Relaxed point defects in ScVO4 (I41/amd)

Each is one defect in a periodic cell, named by the atoms that it adds and removes. Nearby atoms may have rearranged, and its site needn't be the most stable one. Unless it was free, the lattice is the bulk crystal's, which may come from another functional.

N in place of one O atom (NO127Sc32V32, charge -1), loosely relaxed in r2SCAN:
192
Lattice="-13.562 0 0 0 -13.562 0 -6.781 -6.781 12.2327" pbc="T T T"
O -11.476 -8.478 0.329
O -8.853 -8.48 0.332
O -4.703 -8.479 0.335
O -2.081 -8.477 0.327
O -11.468 -1.702 0.335
O -8.849 -1.703 0.33
O -4.705 -1.702 0.334
O -2.086 -1.703 0.332
V -10.159 -11.87 0.766
V -3.402 -11.869 0.766
Sc -13.559 -8.495 0.755
Sc -6.778 -8.484 0.768
V -10.17 -5.089 0.767
V -3.395 -5.088 0.767
Sc -6.777 -1.698 0.771
Sc -13.558 -1.641 0.763
O -13.563 -10.532 1.133
O -6.781 -13.186 1.203
N -13.564 -13.147 1.247
O -6.781 -10.556 1.205
O -13.562 -6.398 1.201
O -6.781 -6.404 1.202
O -13.562 -3.777 1.202
O -6.781 -3.779 1.203
O -10.165 -13.187 1.854
O -3.395 -13.186 1.854
O -10.171 -10.557 1.86
O -3.389 -10.556 1.861
O -10.17 -6.403 1.86
O -3.391 -6.402 1.859
O -10.165 -3.779 1.862
O -3.396 -3.778 1.862
V -6.78 -11.872 2.3
V -13.564 -11.841 2.295
Sc -10.176 -8.483 2.296
Sc -3.389 -8.482 2.296
V -13.56 -5.085 2.292
V -6.779 -5.092 2.296
Sc -10.178 -1.695 2.295
Sc -3.388 -1.695 2.295
O -14.878 -8.477 2.733
O -12.249 -8.477 2.731
O -8.095 -8.476 2.734
O -5.469 -8.476 2.732
O -12.241 -1.729 2.748
O -8.095 -1.703 2.733
O -5.47 -1.702 2.732
O -14.888 -1.73 2.751
O -14.889 -11.879 3.448
O -12.236 -11.879 3.445
O -8.093 -11.873 3.39
O -5.468 -11.872 3.389
O -14.873 -5.088 3.392
O -12.246 -5.088 3.39
O -8.092 -5.093 3.389
O -5.465 -5.093 3.388
V -13.564 -15.267 3.826
V -6.782 -15.262 3.826
Sc -10.21 -11.876 3.827
Sc -3.353 -11.876 3.827
V -13.563 -8.473 3.824
V -6.782 -8.477 3.826
Sc -10.172 -5.091 3.824
Sc -3.385 -5.091 3.824
O -10.168 -13.957 4.262
O -3.395 -13.957 4.262
O -10.17 -9.79 4.262
O -3.392 -9.79 4.263
O -10.172 -7.167 4.26
O -3.389 -7.167 4.26
O -10.164 -3.019 4.263
O -3.398 -3.018 4.263
O -13.563 -13.974 4.946
O -6.781 -13.951 4.92
O -13.561 -9.774 4.928
O -6.78 -9.789 4.918
O -13.561 -7.161 4.919
O -6.78 -7.164 4.92
O -13.561 -3.016 4.925
O -6.78 -3.013 4.919
Sc -13.564 -11.876 5.298
Sc -6.784 -11.869 5.35
V -10.168 -15.268 5.355
V -3.39 -15.267 5.355
V -10.169 -8.479 5.355
V -3.388 -8.478 5.355
Sc -13.563 -5.086 5.351
Sc -6.782 -5.087 5.366
O -15.64 -11.872 5.821
O -11.488 -11.871 5.821
O -8.859 -11.87 5.791
O -4.707 -11.87 5.793
O -15.641 -5.09 5.788
O -11.486 -5.089 5.79
O -8.862 -5.091 5.786
O -4.702 -5.09 5.788
O -8.855 -15.263 6.446
O -4.702 -15.262 6.448
O -8.855 -8.478 6.447
O -4.701 -8.478 6.448
O -15.643 -15.265 6.454
O -11.477 -15.264 6.455
O -15.639 -8.479 6.45
O -11.479 -8.479 6.451
Sc -13.56 -15.258 6.876
Sc -6.779 -15.263 6.887
V -16.963 -11.868 6.892
V -10.165 -11.869 6.891
Sc -13.559 -8.483 6.879
Sc -6.778 -8.471 6.89
V -16.953 -5.088 6.883
V -10.172 -5.088 6.883
O -13.562 -17.339 7.322
O -6.781 -17.336 7.318
O -13.561 -13.189 7.328
O -6.781 -13.178 7.319
O -13.562 -10.552 7.322
O -6.781 -10.554 7.319
O -13.561 -6.403 7.319
O -6.78 -6.396 7.316
O -16.949 -17.336 7.973
O -10.174 -17.336 7.973
O -16.96 -13.182 7.986
O -10.163 -13.182 7.986
O -16.96 -10.554 7.985
O -10.163 -10.554 7.985
O -16.947 -6.402 7.973
O -10.175 -6.402 7.973
Sc -16.955 -15.258 8.412
Sc -10.172 -15.258 8.412
V -13.561 -11.869 8.406
V -6.779 -11.866 8.413
Sc -16.955 -8.477 8.414
Sc -10.169 -8.477 8.415
V -13.559 -5.091 8.413
V -6.778 -5.085 8.421
O -12.25 -15.258 8.849
O -8.097 -15.246 8.839
O -5.468 -15.247 8.837
O -14.875 -8.479 8.85
O -12.25 -8.479 8.847
O -8.094 -8.474 8.845
O -5.468 -8.474 8.843
O -14.877 -15.258 8.851
O -14.872 -18.652 9.506
O -12.246 -18.652 9.505
O -8.103 -18.651 9.489
O -5.452 -18.651 9.487
O -14.873 -11.869 9.506
O -12.247 -11.869 9.504
O -8.091 -11.867 9.508
O -5.466 -11.867 9.506
Sc -16.956 -18.65 9.945
Sc -10.161 -18.649 9.945
V -13.563 -15.258 9.941
V -6.782 -15.245 9.933
Sc -16.949 -11.869 9.94
Sc -10.17 -11.868 9.94
V -13.561 -8.48 9.941
V -6.78 -8.472 9.941
O -16.945 -16.566 10.369
O -10.178 -16.565 10.369
O -16.949 -13.944 10.381
O -10.176 -13.944 10.38
O -16.948 -9.794 10.377
O -10.174 -9.793 10.376
O -16.945 -7.17 10.375
O -10.177 -7.169 10.374
O -13.56 -16.571 11.034
O -6.78 -16.567 10.997
O -13.561 -13.946 11.037
O -6.78 -13.938 11.036
O -13.559 -9.792 11.035
O -6.778 -9.79 11.025
O -13.559 -7.168 11.034
O -6.778 -7.159 11.027
Sc -13.562 -18.65 11.468
V -16.945 -15.26 11.47
V -10.174 -15.259 11.469
Sc -13.564 -11.869 11.464
Sc -6.783 -11.862 11.478
V -16.942 -8.481 11.471
V -10.175 -8.481 11.471
Sc -6.781 -18.646 11.585
O -18.223 -18.637 11.874
O -15.625 -18.649 11.909
O -11.5 -18.648 11.911
O -8.901 -18.636 11.872
O -18.263 -11.867 11.906
O -15.639 -11.87 11.904
O -11.489 -11.87 11.906
O -8.865 -11.867 11.904

N in place of one O atom (NO127Sc32V32, charge +1), relaxed in r2SCAN:
192
Lattice="-13.562 0 0 0 -13.562 0 -6.781 -6.781 12.2327" pbc="T T T"
O -11.508 -8.51 0.338
O -8.893 -8.542 0.33
O -4.736 -8.5 0.341
O -2.114 -8.464 0.35
O -11.456 -1.728 0.347
O -8.85 -1.716 0.319
O -2.081 -1.656 0.344
O -12.044 -12.428 0.354
O -4.703 -1.699 0.351
Sc -13.544 -1.703 0.733
V -3.491 -11.865 0.764
Sc -6.813 -8.495 0.77
Sc -13.592 -8.418 0.765
V -10.16 -5.141 0.762
V -3.381 -5.085 0.769
Sc -6.778 -1.715 0.774
V -10.334 -12.012 0.906
N -13.141 -13.047 1.082
O -6.901 -13.191 1.218
O -6.907 -10.589 1.201
O -13.543 -6.362 1.188
O -6.783 -6.42 1.202
O -13.537 -3.751 1.219
O -6.788 -3.796 1.193
O -13.653 -10.431 1.272
O -3.459 -13.173 1.853
O -10.26 -10.621 1.851
O -3.42 -10.556 1.855
O -10.165 -6.446 1.862
O -3.395 -6.388 1.877
O -10.142 -3.831 1.863
O -3.36 -3.767 1.855
O -10.009 -13.219 2.015
V -6.834 -11.881 2.32
V -13.513 -11.752 2.332
Sc -10.187 -8.502 2.301
Sc -3.4 -8.471 2.299
V -13.534 -5.067 2.303
V -6.776 -5.104 2.29
Sc -10.13 -1.799 2.319
Sc -3.361 -1.687 2.298
O -8.107 -8.486 2.733
O -5.485 -8.498 2.735
O -14.891 -8.387 2.748
O -8.07 -1.744 2.744
O -5.45 -1.706 2.742
O -14.799 -1.57 2.675
O -12.254 -8.449 2.754
O -12.183 -1.707 2.767
O -14.875 -12.008 3.299
O -5.485 -11.871 3.367
O -14.853 -5.085 3.378
O -12.23 -5.082 3.411
O -8.073 -5.103 3.407
O -5.457 -5.087 3.372
O -8.103 -11.848 3.46
O -12.233 -11.737 3.479
V -6.757 -15.275 3.839
V -13.519 -15.223 3.82
Sc -3.395 -11.875 3.81
V -13.576 -8.451 3.835
V -6.793 -8.482 3.83
Sc -10.151 -5.097 3.831
Sc -3.375 -5.094 3.792
Sc -10.159 -11.87 3.965
O -3.374 -13.954 4.245
O -10.149 -9.781 4.244
O -3.365 -9.797 4.245
O -10.133 -3.018 4.246
O -3.337 -3.007 4.242
O -10.169 -7.162 4.285
O -3.408 -7.168 4.271
O -10.172 -13.949 4.363
O -6.777 -13.953 4.919
O -13.486 -13.931 4.937
O -13.616 -9.784 4.912
O -6.783 -9.793 4.927
O -13.542 -7.157 4.95
O -6.779 -7.173 4.934
O -13.576 -2.99 4.899
O -6.752 -3.014 4.951
V -3.365 -15.263 5.345
Sc -13.522 -5.071 5.347
Sc -6.767 -5.094 5.344
V -10.153 -15.296 5.39
Sc -13.529 -11.86 5.394
Sc -6.77 -11.87 5.371
V -10.165 -8.483 5.362
V -3.382 -8.491 5.351
O -4.682 -5.076 5.749
O -15.624 -11.877 5.755
O -8.85 -11.859 5.84
O -4.681 -11.88 5.772
O -15.611 -5.099 5.758
O -11.452 -5.08 5.799
O -8.821 -5.091 5.809
O -11.459 -11.864 5.85
O -4.676 -15.272 6.448
O -15.619 -15.247 6.438
O -8.852 -8.488 6.449
O -4.694 -8.507 6.448
O -11.464 -15.319 6.49
O -8.838 -15.296 6.475
O -15.641 -8.474 6.455
O -11.478 -8.512 6.458
V -16.93 -5.095 6.825
Sc -13.545 -15.273 6.885
Sc -6.76 -15.273 6.889
V -16.928 -11.881 6.865
V -10.151 -11.881 6.948
Sc -13.559 -8.492 6.886
Sc -6.772 -8.5 6.883
V -10.14 -5.101 6.891
O -13.557 -17.357 7.31
O -13.548 -13.196 7.333
O -6.763 -13.199 7.324
O -13.55 -10.575 7.319
O -6.755 -10.58 7.312
O -13.548 -6.413 7.34
O -6.696 -17.355 7.362
O -6.705 -6.41 7.362
O -16.945 -6.398 7.945
O -16.922 -17.363 7.953
O -10.146 -17.364 7.999
O -16.931 -13.189 7.97
O -10.152 -13.205 8.016
O -16.931 -10.574 7.96
O -10.165 -10.573 8.038
O -10.151 -6.419 7.976
Sc -16.964 -15.253 8.4
Sc -10.184 -15.289 8.44
V -13.545 -11.884 8.425
V -6.762 -11.885 8.417
Sc -16.966 -8.506 8.399
Sc -10.189 -8.487 8.424
V -13.536 -5.098 8.417
V -6.701 -5.102 8.451
O -5.477 -15.264 8.847
O -12.265 -8.491 8.849
O -8.109 -8.527 8.835
O -5.483 -8.499 8.84
O -14.893 -15.301 8.851
O -12.266 -15.291 8.87
O -8.101 -15.271 8.864
O -14.89 -8.485 8.863
O -12.216 -18.659 9.475
O -8.075 -18.647 9.477
O -14.86 -11.892 9.511
O -12.239 -11.894 9.525
O -8.074 -11.868 9.512
O -5.45 -11.878 9.509
O -14.83 -18.671 9.568
O -5.458 -18.655 9.668
Sc -16.885 -18.69 9.763
Sc -10.175 -18.662 9.917
V -6.789 -15.259 9.946
Sc -16.939 -11.911 9.943
V -13.573 -8.486 9.95
V -6.803 -8.501 9.93
V -13.588 -15.299 9.953
Sc -10.157 -11.879 9.974
O -17.026 -16.657 10.396
O -10.182 -16.589 10.386
O -16.963 -14.011 10.36
O -10.197 -13.963 10.395
O -16.952 -9.822 10.374
O -10.167 -9.797 10.415
O -17.001 -7.187 10.353
O -10.203 -7.174 10.366
O -13.602 -16.614 11.047
O -13.587 -13.985 11.047
O -6.797 -13.942 11.035
O -13.559 -9.806 11.032
O -6.86 -7.176 11
O -6.802 -16.563 11.056
O -6.776 -9.788 11.062
O -13.57 -7.174 11.055
Sc -6.97 -18.625 11.403
Sc -13.692 -18.676 11.528
V -16.985 -15.324 11.465
V -10.203 -15.275 11.483
Sc -13.556 -11.894 11.468
Sc -6.774 -11.867 11.472
V -16.946 -8.501 11.456
V -10.178 -8.47 11.483
O -15.981 -18.73 11.87
O -8.969 -18.676 11.866
O -11.611 -18.645 11.946
O -18.254 -11.905 11.906
O -15.637 -11.925 11.892
O -11.478 -11.874 11.918
O -8.854 -11.884 11.902

N in place of one O atom (NO127Sc32V32, charge +3), loosely relaxed in r2SCAN:
192
Lattice="-13.562 0 0 0 -13.562 0 -6.781 -6.781 12.2327" pbc="T T T"
O -1.568 -11.868 0.233
O -11.466 -8.481 0.3
O -8.842 -8.493 0.335
O -4.676 -8.495 0.318
O -2.075 -8.416 0.317
O -11.472 -1.674 0.35
O -8.839 -1.693 0.322
O -4.677 -1.674 0.312
O -2.058 -1.64 0.356
Sc -13.535 -8.298 0.629
V -10.139 -11.862 0.724
Sc -6.76 -8.477 0.759
V -10.185 -5.084 0.769
V -3.385 -5.076 0.754
Sc -13.543 -1.803 0.794
Sc -6.761 -1.689 0.781
V -3.29 -11.869 0.881
N -13.894 -11.538 0.914
O -13.556 -6.327 1.104
O -6.688 -13.16 1.211
O -6.68 -10.562 1.191
O -6.765 -6.398 1.185
O -13.581 -3.759 1.221
O -6.776 -3.777 1.188
O -13.896 -10.264 1.423
O -10.129 -13.177 1.809
O -10.259 -10.567 1.839
O -3.358 -3.763 1.838
O -3.518 -13.165 1.924
O -3.349 -10.556 1.92
O -10.178 -6.399 1.866
O -3.429 -6.371 1.876
O -10.205 -3.776 1.864
V -6.764 -11.857 2.304
Sc -10.173 -8.476 2.282
Sc -3.441 -8.41 2.293
V -13.574 -5.096 2.29
V -6.779 -5.09 2.279
Sc -10.175 -1.69 2.288
Sc -3.403 -1.726 2.307
O -12.306 -8.366 2.643
O -8.114 -8.506 2.731
O -5.487 -8.488 2.709
O -14.918 -8.232 2.745
O -8.093 -1.673 2.706
O -5.475 -1.71 2.707
O -14.858 -1.594 2.712
O -12.286 -1.621 2.694
V -13.676 -11.463 2.851
O -12.258 -12.221 3.24
O -14.964 -12.328 3.409
O -8.111 -11.851 3.351
O -14.875 -5.195 3.38
O -12.272 -5.177 3.375
O -8.097 -5.098 3.362
O -5.479 -5.078 3.39
O -5.496 -11.844 3.458
V -13.595 -8.503 3.735
V -13.567 -15.244 3.836
V -6.788 -15.245 3.805
Sc -10.16 -11.899 3.786
V -6.797 -8.495 3.813
Sc -10.175 -5.11 3.792
Sc -3.404 -5.111 3.82
Sc -3.484 -11.899 3.948
O -10.179 -13.967 4.225
O -10.242 -9.808 4.224
O -10.203 -3.026 4.246
O -3.358 -3.019 4.226
O -3.454 -13.964 4.314
O -13.645 -10.206 4.286
O -3.364 -9.794 4.265
O -10.205 -7.192 4.269
O -3.44 -7.177 4.286
O -13.577 -3.088 4.777
O -6.782 -13.942 4.918
O -6.79 -9.786 4.936
O -6.786 -7.177 4.887
O -6.805 -3.003 4.878
O -13.528 -7.37 5.003
O -13.55 -14.032 5.074
V -10.192 -15.274 5.334
V -10.21 -8.514 5.349
Sc -13.584 -5.161 5.323
Sc -6.786 -5.088 5.272
V -3.391 -15.3 5.366
Sc -6.793 -11.864 5.367
V -3.375 -8.495 5.378
Sc -13.572 -12.034 5.628
O -11.495 -11.863 5.717
O -11.511 -5.104 5.744
O -8.878 -5.107 5.733
O -15.658 -11.857 5.796
O -8.877 -11.869 5.768
O -4.708 -11.851 5.838
O -15.646 -5.12 5.751
O -4.72 -5.087 5.793
O -11.492 -15.278 6.443
O -8.877 -15.261 6.427
O -4.708 -15.328 6.446
O -15.591 -8.523 6.435
O -11.527 -8.543 6.439
O -15.639 -15.277 6.467
O -8.892 -8.509 6.452
O -4.68 -8.516 6.491
Sc -6.795 -15.237 6.832
V -10.19 -5.104 6.812
Sc -13.563 -15.255 6.937
V -16.952 -11.868 6.931
V -10.191 -11.863 6.854
Sc -6.789 -8.5 6.853
V -16.95 -5.112 6.86
Sc -13.554 -8.401 7.048
O -6.858 -17.337 7.233
O -13.556 -10.551 7.242
O -6.838 -6.411 7.231
O -13.565 -17.327 7.271
O -6.786 -13.174 7.313
O -6.8 -10.544 7.328
O -13.561 -6.354 7.313
O -13.559 -13.15 7.447
O -10.18 -17.361 7.93
O -10.194 -13.175 7.941
O -10.199 -6.401 7.937
O -16.907 -17.365 7.959
O -16.939 -13.194 7.989
O -16.936 -10.563 8.026
O -10.177 -10.564 7.966
O -16.915 -6.424 7.951
V -6.829 -5.094 8.283
Sc -16.919 -15.289 8.407
Sc -10.155 -15.253 8.374
V -6.783 -11.863 8.409
Sc -16.942 -8.48 8.444
Sc -10.138 -8.497 8.404
V -13.566 -5.036 8.405
V -13.561 -11.775 8.48
O -8.075 -15.287 8.807
O -5.452 -15.299 8.829
O -14.839 -15.265 8.852
O -12.221 -15.283 8.851
O -14.837 -8.451 8.87
O -12.229 -8.431 8.876
O -8.069 -8.403 8.884
O -5.465 -8.413 8.912
O -5.444 -18.66 9.311
O -8.059 -18.68 9.512
O -14.859 -18.615 9.499
O -12.266 -18.608 9.533
O -8.09 -11.861 9.507
O -5.471 -11.852 9.503
O -12.238 -11.774 9.529
O -14.869 -11.78 9.553
Sc -10.223 -18.632 9.745
Sc -16.909 -18.641 9.887
V -6.767 -15.284 9.897
Sc -10.152 -11.85 9.949
V -13.529 -15.24 9.951
Sc -16.965 -11.852 9.979
V -13.534 -8.43 9.99
V -6.772 -8.417 9.996
O -16.926 -16.569 10.343
O -10.173 -13.961 10.337
O -10.068 -16.612 10.375
O -16.919 -13.943 10.379
O -16.952 -9.768 10.389
O -10.13 -9.736 10.359
O -16.909 -7.152 10.367
O -10.102 -7.082 10.407
O -13.535 -13.911 11.017
O -6.764 -13.943 10.969
O -6.783 -9.769 11.035
Sc -6.573 -18.668 11.09
O -6.756 -16.557 11.064
O -13.526 -16.547 11.056
O -13.536 -9.749 11.06
O -13.53 -7.112 11.066
O -6.745 -7.173 11.235
V -10.15 -15.269 11.442
Sc -6.78 -11.86 11.429
Sc -13.461 -18.608 11.514
V -16.919 -15.265 11.453
Sc -13.562 -11.842 11.508
V -16.938 -8.453 11.477
V -10.136 -8.427 11.467
O -18.178 -18.667 11.769
O -11.226 -18.607 11.873
O -18.266 -11.859 11.889
O -15.646 -11.856 11.924
O -8.858 -11.873 11.886
O -11.471 -11.842 11.893
O -15.55 -18.598 11.953

N in place of one O atom (NO127Sc32V32, atomic moments summing to 0.7 μB), relaxed in r2SCAN:
192
Lattice="-13.562 0 0 0 -13.562 0 -6.781 -6.781 12.2327" pbc="T T T"
O -11.476 -8.476 0.328
O -8.856 -8.481 0.328
O -4.702 -8.48 0.33
O -2.081 -8.476 0.327
O -11.48 -1.689 0.329
O -8.856 -1.699 0.325
O -4.701 -1.699 0.33
O -2.077 -1.689 0.325
Sc -13.56 -8.483 0.749
Sc -13.56 -1.768 0.733
V -10.166 -11.872 0.769
V -3.4 -11.871 0.768
Sc -6.779 -8.478 0.763
V -10.173 -5.089 0.762
V -3.393 -5.088 0.762
Sc -6.778 -1.7 0.763
O -13.563 -10.525 1.147
N -13.563 -13.203 1.232
O -6.782 -13.181 1.196
O -6.782 -10.557 1.197
O -13.563 -6.416 1.202
O -6.781 -6.4 1.197
O -13.563 -3.809 1.194
O -6.782 -3.777 1.199
O -10.159 -13.181 1.866
O -3.399 -13.181 1.865
O -10.166 -10.556 1.858
O -3.396 -10.556 1.858
O -10.17 -6.401 1.857
O -3.391 -6.4 1.857
O -10.171 -3.778 1.856
O -3.39 -3.776 1.856
V -6.779 -11.87 2.29
V -13.56 -11.795 2.315
Sc -10.173 -8.476 2.292
Sc -3.393 -8.476 2.292
V -13.56 -5.112 2.299
V -6.779 -5.089 2.293
Sc -10.174 -1.7 2.292
Sc -3.394 -1.699 2.293
O -14.878 -8.48 2.732
O -12.25 -8.48 2.731
O -8.095 -8.476 2.727
O -5.472 -8.476 2.726
O -14.884 -1.726 2.728
O -12.245 -1.727 2.729
O -8.095 -1.698 2.726
O -5.471 -1.697 2.726
O -8.088 -11.868 3.389
O -5.47 -11.867 3.387
O -14.885 -11.847 3.386
O -12.234 -11.846 3.385
O -14.873 -5.099 3.391
O -12.247 -5.099 3.389
O -8.091 -5.089 3.387
O -5.467 -5.089 3.386
V -13.564 -15.256 3.812
V -6.783 -15.259 3.82
Sc -10.158 -11.867 3.828
Sc -3.401 -11.866 3.828
V -13.564 -8.477 3.823
V -6.783 -8.475 3.822
Sc -10.168 -5.089 3.821
Sc -3.39 -5.089 3.822
O -10.177 -13.947 4.258
O -3.387 -13.946 4.258
O -10.169 -9.789 4.255
O -3.393 -9.789 4.255
O -10.172 -7.166 4.256
O -3.392 -7.165 4.256
O -10.168 -3.011 4.253
O -3.394 -3.01 4.254
O -13.562 -13.943 4.912
O -6.781 -13.946 4.913
O -13.561 -9.796 4.912
O -6.78 -9.788 4.914
O -13.562 -7.166 4.918
O -6.781 -7.164 4.918
O -13.563 -3.004 4.911
O -6.78 -3.008 4.916
V -10.172 -15.261 5.349
V -3.387 -15.261 5.349
V -10.171 -8.478 5.35
V -3.388 -8.478 5.35
Sc -13.564 -11.874 5.37
Sc -6.783 -11.866 5.351
Sc -13.564 -5.083 5.352
Sc -6.783 -5.085 5.355
O -15.644 -11.868 5.787
O -11.484 -11.868 5.789
O -8.862 -11.867 5.784
O -4.704 -11.866 5.786
O -15.643 -5.085 5.784
O -11.486 -5.085 5.785
O -8.862 -5.086 5.783
O -4.704 -5.086 5.785
O -15.638 -15.26 6.445
O -11.482 -15.261 6.446
O -8.859 -15.259 6.439
O -4.699 -15.259 6.441
O -15.638 -8.48 6.444
O -11.482 -8.48 6.446
O -8.858 -8.477 6.442
O -4.7 -8.477 6.443
Sc -13.56 -15.26 6.875
Sc -6.779 -15.259 6.875
V -16.955 -11.867 6.882
V -10.172 -11.867 6.882
Sc -13.56 -8.48 6.88
Sc -6.779 -8.476 6.878
V -16.954 -5.085 6.878
V -10.173 -5.085 6.878
O -13.563 -17.338 7.312
O -6.782 -17.335 7.316
O -13.562 -13.181 7.319
O -6.782 -13.177 7.309
O -13.563 -10.559 7.318
O -6.782 -10.556 7.312
O -13.563 -6.4 7.313
O -6.781 -6.397 7.316
O -16.952 -17.336 7.973
O -10.173 -17.336 7.973
O -16.95 -13.179 7.974
O -10.173 -13.179 7.974
O -16.952 -10.556 7.977
O -10.172 -10.556 7.977
O -16.951 -6.398 7.971
O -10.173 -6.398 7.971
Sc -16.954 -15.258 8.407
Sc -10.175 -15.258 8.407
V -13.561 -11.87 8.415
V -6.78 -11.867 8.406
Sc -16.955 -8.476 8.406
Sc -10.174 -8.476 8.406
V -13.561 -5.088 8.406
V -6.779 -5.085 8.413
O -14.876 -15.259 8.844
O -12.252 -15.259 8.842
O -8.097 -15.246 8.832
O -5.47 -15.246 8.83
O -14.876 -8.478 8.844
O -12.253 -8.478 8.842
O -8.097 -8.477 8.836
O -5.47 -8.478 8.834
O -14.872 -18.65 9.502
O -12.249 -18.65 9.5
O -8.095 -18.643 9.502
O -5.463 -18.642 9.501
O -14.873 -11.869 9.507
O -12.248 -11.869 9.506
O -8.092 -11.87 9.501
O -5.467 -11.87 9.5
Sc -16.951 -18.653 9.934
Sc -10.169 -18.653 9.934
V -13.564 -15.258 9.937
V -6.783 -15.241 9.924
Sc -16.952 -11.872 9.939
Sc -10.168 -11.871 9.939
V -13.564 -8.478 9.938
V -6.783 -8.478 9.929
O -16.957 -16.577 10.373
O -10.169 -16.575 10.373
O -16.951 -13.951 10.371
O -10.175 -13.95 10.372
O -16.956 -9.792 10.373
O -10.17 -9.79 10.372
O -16.948 -7.168 10.37
O -10.179 -7.168 10.369
O -13.561 -16.57 11.031
O -6.78 -16.558 11
O -13.562 -13.947 11.032
O -6.781 -13.939 11.032
O -13.561 -9.79 11.031
O -6.78 -9.794 11.031
O -13.562 -7.166 11.032
O -6.78 -7.166 11.009
Sc -13.565 -18.648 11.462
Sc -6.783 -18.628 11.487
V -16.948 -15.263 11.466
V -10.172 -15.262 11.466
Sc -13.565 -11.868 11.468
Sc -6.784 -11.873 11.465
V -16.949 -8.479 11.465
V -10.172 -8.478 11.465
O -18.269 -18.672 11.921
O -8.861 -18.67 11.917
O -15.642 -18.649 11.898
O -11.487 -18.649 11.9
O -18.266 -11.872 11.901
O -15.643 -11.87 11.9
O -11.486 -11.869 11.902
O -8.863 -11.871 11.899
